Relaxed crystal structures

Pd3Ge2O5 (Cmmm), relaxed in r2SCAN:
{"group": "Cmmm", "cell": {"a": 2.758, "b": 14.118, "c": 6.36}, "sites": [["Pd", "2a", 0, 0, 0], ["Pd", "4i", 0, 0.3405, 0], ["Ge", "4j", 0, 0.1227, 0.5], ["O", "2d", 0, 0, 0.5], ["O", "8n", 0, 0.345, 0.317]]}

Pd3Ge2O5 (P321), relaxed in r2SCAN:
{"group": "P321", "cell": {"a": 5.306, "c": 7.335}, "sites": [["Pd", "3e", 0.501, 0, 0], ["Ge", "2d", "1/3", "2/3", 0.4275], ["O", "2d", "1/3", "2/3", 0.1873], ["O", "3f", 0.3797, 0, 0.5]]}

Pd3Ge2O5 (Pmn21), relaxed in r2SCAN:
{"group": "Pmn2_1", "cell": {"a": 2.871, "b": 17.37, "c": 4.451}, "sites": [["Pd", "2a", 0, 0.0257, 0], ["Pd", "2a", 0, 0.1122, 0.4946], ["Pd", "2a", 0, 0.8318, 0.5526], ["Ge", "2a", 0, 0.3091, 0.5212], ["Ge", "2a", 0, 0.5638, 0.5297], ["O", "2a", 0, 0.2099, 0.7499], ["O", "2a", 0, 0.3921, 0.2392], ["O", "2a", 0, 0.4819, 0.8234], ["O", "2a", 0, 0.6482, 0.2459], ["O", "2a", 0, 0.7315, 0.8119]]}

Pd3Ge2O5 (C2/m), relaxed in r2SCAN:
{"group": "C2/m", "cell": {"a": 99.551, "b": 2.876, "c": 6.214, "beta": 88.23}, "sites": [["Ge", "4i", 0.0156, 0, 0.2421], ["Ge", "4i", 0.0157, 0.5, 0.7421], ["O", "4i", 0.0156, 0.5, 0.048], ["O", "4i", 0.0157, 0.5, 0.4362], ["O", "4i", 0.0035, 0, 0.7478], ["O", "4i", 0.0279, 0, 0.7364], ["Ge", "4i", 0.0471, 0, 0.7259], ["Ge", "4i", 0.0469, 0.5, 0.2262], ["O", "4i", 0.047, 0.5, 0.532], ["O", "4i", 0.0471, 0.5, 0.9202], ["O", "4i", 0.0348, 0, 0.2317], ["O", "4i", 0.059, 0, 0.2211], ["Ge", "4i", 0.0781, 0, 0.209], ["Ge", "4i", 0.0785, 0.5, 0.7095], ["O", "4i", 0.078, 0.5, 0.015], ["O", "4i", 0.0783, 0.5, 0.4038], ["O", "4i", 0.0663, 0, 0.7142], ["O", "4i", 0.0908, 0, 0.706], ["Ge", "4i", 0.1101, 0, 0.6899], ["Ge", "4i", 0.1093, 0.5, 0.194], ["O", "4i", 0.1096, 0.5, 0.4991], ["O", "4i", 0.1104, 0.5, 0.8854], ["O", "4i", 0.0971, 0, 0.1939], ["O", "4i", 0.1212, 0, 0.1936], ["O", "4i", 0.1302, 0, 0.6578], ["Pd", "4i", 0.1389, 0.5, 0.8475], ["O", "4i", 0.1464, 0, 0.0351], ["Pd", "4i", 0.1388, 0, 0.3425], ["O", "4i", 0.1585, 0, 0.4284], ["Pd", "4i", 0.1662, 0.5, 0.6208], ["O", "4i", 0.1735, 0, 0.8143], ["Pd", "4i", 0.1669, 0, 0.1231], ["Pd", "4i", 0.1931, 0, 0.9118], ["Pd", "4i", 0.1886, 0, 0.3599], ["Pd", "4i", 0.2092, 0.5, 0.1615], ["Pd", "4i", 0.2061, 0.5, 0.6029], ["Pd", "4i", 0.2227, 0, 0.856], ["Pd", "4i", 0.2264, 0, 0.4045], ["Pd", "4i", 0.2398, 0.5, 0.1008], ["Pd", "4i", 0.2432, 0.5, 0.6534]]}

Pd3Ge2O5 (Cm), relaxed in r2SCAN:
{"group": "Cm", "cell": {"a": 99.558, "b": 2.879, "c": 6.231, "beta": 88.43}, "sites": [["Ge", "2a", 0.0156, 0, 0.25], ["Ge", "2a", 0.0157, 0.5, 0.75], ["O", "2a", 0.0156, 0.5, 0.056], ["O", "2a", 0.0156, 0.5, 0.4441], ["O", "2a", 0.0035, 0, 0.7555], ["O", "2a", 0.0278, 0, 0.7449], ["Ge", "2a", 0.047, 0, 0.7358], ["Ge", "2a", 0.0469, 0.5, 0.2361], ["O", "2a", 0.0469, 0.5, 0.542], ["O", "2a", 0.047, 0.5, 0.93], ["O", "2a", 0.0347, 0, 0.2411], ["O", "2a", 0.059, 0, 0.2316], ["Ge", "2a", 0.078, 0, 0.2209], ["Ge", "2a", 0.0784, 0.5, 0.7214], ["O", "2a", 0.078, 0.5, 0.027], ["O", "2a", 0.0783, 0.5, 0.4156], ["O", "2a", 0.0662, 0, 0.7256], ["O", "2a", 0.0907, 0, 0.7184], ["Ge", "2a", 0.1101, 0, 0.704], ["Ge", "2a", 0.1092, 0.5, 0.2079], ["O", "2a", 0.1095, 0.5, 0.5133], ["O", "2a", 0.1103, 0.5, 0.8993], ["O", "2a", 0.097, 0, 0.2075], ["O", "2a", 0.1211, 0, 0.2079], ["Ge", "2a", 0.9844, 0, 0.7637], ["Ge", "2a", 0.9843, 0.5, 0.2638], ["O", "2a", 0.9843, 0.5, 0.9578], ["O", "2a", 0.9844, 0.5, 0.5697], ["O", "2a", 0.9965, 0, 0.2584], ["O", "2a", 0.9722, 0, 0.2696], ["Ge", "2a", 0.953, 0, 0.2768], ["Ge", "2a", 0.953, 0.5, 0.7771], ["O", "2a", 0.9529, 0.5, 0.471], ["O", "2a", 0.9531, 0.5, 0.083], ["O", "2a", 0.9652, 0, 0.7711], ["O", "2a", 0.9409, 0, 0.7841], ["Ge", "2a", 0.9217, 0, 0.7881], ["Ge", "2a", 0.9218, 0.5, 0.2893], ["O", "2a", 0.9215, 0.5, 0.9836], ["O", "2a", 0.9221, 0.5, 0.5941], ["O", "2a", 0.9339, 0, 0.2816], ["O", "2a", 0.9095, 0, 0.3], ["Ge", "2a", 0.8905, 0, 0.2961], ["Ge", "2a", 0.8903, 0.5, 0.7976], ["O", "2a", 0.8894, 0.5, 0.4911], ["O", "2a", 0.8914, 0.5, 0.1012], ["O", "2a", 0.9027, 0, 0.7843], ["O", "2a", 0.8783, 0, 0.8163], ["O", "2a", 0.1302, 0, 0.6732], ["Pd", "2a", 0.139, 0.5, 0.8604], ["O", "2a", 0.1465, 0, 0.051], ["Pd", "2a", 0.1387, 0, 0.3576], ["O", "2a", 0.1585, 0, 0.4353], ["Pd", "2a", 0.1658, 0.5, 0.6258], ["O", "2a", 0.1732, 0, 0.8159], ["Pd", "2a", 0.1661, 0, 0.1245], ["O", "2a", 0.1861, 0, 0.1888], ["Pd", "2a", 0.1929, 0.5, 0.3839], ["O", "2a", 0.2, 0, 0.5723], ["Pd", "2a", 0.1934, 0, 0.8802], ["O", "2a", 0.2134, 0, -0.052], ["Pd", "2a", 0.2207, 0.5, 0.1421], ["O", "2a", 0.2277, 0, 0.3366], ["Pd", "2a", 0.2213, 0, 0.6432], ["Pd", "2a", 0.2474, 0, 0.4352], ["Pd", "2a", 0.2431, 0, -0.119], ["Pd", "2a", 0.2636, 0.5, 0.6855], ["Pd", "2a", 0.2603, 0.5, 0.1264], ["Pd", "2a", 0.2769, 0, 0.3797], ["Pd", "2a", 0.2806, 0, -0.0689], ["Pd", "2a", 0.2938, 0.5, 0.6258], ["Pd", "2a", 0.2974, 0.5, 0.1813], ["Pd", "2a", 0.3108, 0, 0.8735], ["Pd", "2a", 0.3143, 0, 0.4283], ["Pd", "2a", 0.3276, 0.5, 0.124], ["Pd", "2a", 0.3312, 0.5, 0.675], ["Pd", "2a", 0.348, 0, -0.0722], ["Pd", "2a", 0.3446, 0, 0.3667], ["Pd", "2a", 0.3662, 0.5, 0.1857], ["Pd", "2a", 0.3608, 0.5, 0.6136]]}

Pd3Ge2O5 (P2/c), relaxed in r2SCAN:
{"group": "P2/c", "cell": {"a": 25.601, "b": 2.855, "c": 12.349, "beta": 99.23}, "sites": [["Pd", "4g", 0.0168, 0.2191, 0.0968], ["Pd", "4g", 0.0522, 0.2867, 0.7958], ["Pd", "4g", 0.0874, 0.3139, 0.4892], ["Pd", "4g", 0.1185, 0.1533, 0.1884], ["Pd", "4g", 0.1968, 0.0215, 0.8684], ["Pd", "4g", 0.1987, 0.4802, 0.6164], ["Ge", "4g", 0.3127, 0.4972, 0.3124], ["Ge", "4g", 0.3157, 0.0033, 0.064], ["Ge", "4g", 0.4374, 0.0006, 0.8541], ["Ge", "4g", 0.4392, 0.4997, 0.6046], ["O", "4g", 0.1654, 0.4647, 0.4565], ["O", "4g", 0.2327, 0.4887, 0.282], ["O", "4g", 0.2689, 0.4952, 0.5476], ["O", "4g", 0.3128, 0.0014, 0.7162], ["O", "4g", 0.3123, 0.0034, 0.9091], ["O", "4g", 0.3644, 0.4982, 0.5792], ["O", "4g", 0.3888, 0.4989, 0.3382], ["O", "4g", 0.4386, 0.0001, 0.2019], ["O", "4g", 0.439, 0.0005, 0.0071], ["O", "4g", 0.4854, 0.4997, 0.3698]]}
